Relaxed structures: R-3m CuGaO2(01-12) on C2/m Ga2O3(100)

1 cell of CuGaO2(01-12) on 1 of Ga2O3(100), with [2-1-10] along [010]; the film is strained by +2.7% and −2.8% in the plane and +0.6% along its normal. The learned potential PET-MAD placed the film on the substrate, for up to three pairs of terminations. DFT then relaxed up to 6 Å on each side of the interface, with the rest of the substrate held and the rest of the film rigid, and the same atoms of each slab alone.

The strained slab of R-3m CuGaO2(01-12) alone (9 Cu, 9 Ga and 18 O atoms), relaxed in r2SCAN+rVV10:
36
Lattice="3.0397 0 0 0 5.807 0 0 0 34.56" pbc="T T F"
O 1.521 1.451 6.843
Ga 0.001 0.497 7.468
Cu 1.521 3.183 7.463
O 1.521 4.97 7.904
O 0.001 0.799 9.364
Cu 0.001 2.537 9.921
Ga 1.521 5.42 9.857
O 0.001 4.282 10.433
O 1.521 0.155 11.773
Cu 1.521 1.901 12.336
Ga 0.001 4.804 12.336
O 1.522 3.638 12.889
O 0 5.257 14.257
Cu 0.002 1.188 14.808
Ga 1.52 4.092 14.809
O 0.002 2.925 15.362
O 1.52 4.545 16.729
Cu 1.521 0.476 17.28
Ga 0.001 3.379 17.281
O 1.522 2.213 17.834
O 0 3.832 19.201
Ga 1.52 2.667 19.753
Cu 0.002 5.571 19.752
O 0.002 1.501 20.306
O 1.52 3.12 21.673
Ga 0.001 1.955 22.225
Cu 1.521 4.859 22.224
O 1.522 0.788 22.778
O 0 2.464 24.121
Cu 0.003 4.209 24.639
Ga 1.52 1.327 24.704
O 0.002 0.143 25.187
O 1.521 1.772 26.653
Ga 0.002 0.438 27.091
Cu 1.522 3.561 27.104
O 1.522 5.298 27.729
